Relaxed surfaces of RuZn3 (P63/mmc)

Miller indices refer to the conventional cell with roughly a = 5.3 Å, c = 4.3 Å. A slab's termination, or an adsorbate's site, needn't be the most stable one. Unless it was free, the lattice is the bulk crystal's, which may come from another functional.

A (0001) slab (4 Ru and 12 Zn atoms), relaxed in RPBE:
16
Lattice="5.4686 0 0 -2.7343 4.736 0 0 0 21.0538" pbc="T T F"
Zn 1.342 0.775 7.065
Zn 4.127 0.775 7.065
Zn 2.734 3.187 7.065
Ru 0 3.157 7.4
Ru 2.734 1.579 9.237
Zn 0 1.614 9.467
Zn -1.337 3.929 9.467
Zn 1.337 3.929 9.467
Zn 1.398 0.807 11.586
Zn 4.071 0.807 11.586
Zn 2.734 3.122 11.586
Ru 0 3.157 11.817
Ru 2.734 1.579 13.654
Zn 0 1.549 13.989
Zn -1.393 3.961 13.989
Zn 1.393 3.961 13.989

A (0001) slab with S added as an adsorbate (4 Ru, 1 S and 12 Zn atoms), relaxed in RPBE with the first 8 atoms held:
17
Lattice="5.4686 0 0 -2.7343 4.736 0 0 0 21.0538" pbc="T T F"
Zn 1.342 0.775 5.815
Zn 4.127 0.775 5.815
Zn 2.734 3.187 5.815
Ru 0 3.157 6.15
Ru 2.734 1.579 7.987
Zn 0 1.614 8.217
Zn -1.337 3.929 8.217
Zn 1.337 3.929 8.217
Zn 1.386 0.804 10.297
Zn 2.731 3.133 10.297
Zn 4.043 0.823 10.411
Ru 0.039 3.135 10.603
Ru 2.546 1.688 12.445
Zn -1.479 4.011 12.552
Zn 0.012 1.644 12.871
Zn 1.317 3.904 12.871
S 3.801 0.963 14.31

A (0001) slab with S added as an adsorbate (4 Ru, 1 S and 12 Zn atoms), relaxed in RPBE with the first 8 atoms held:
17
Lattice="5.4686 0 0 -2.7343 4.736 0 0 0 21.0538" pbc="T T F"
Zn 1.342 0.775 5.815
Zn 4.127 0.775 5.815
Zn 2.734 3.187 5.815
Ru 0 3.157 6.15
Ru 2.734 1.579 7.987
Zn 0 1.614 8.217
Zn -1.337 3.929 8.217
Zn 1.337 3.929 8.217
Zn 1.418 0.751 10.336
Zn 4.05 0.751 10.336
Zn 2.734 3.112 10.345
Ru 0 3.101 10.555
Ru 2.734 1.482 12.463
Zn 0 1.442 12.602
Zn -1.425 3.722 12.869
Zn 1.425 3.722 12.869
S 2.734 0.064 14.381
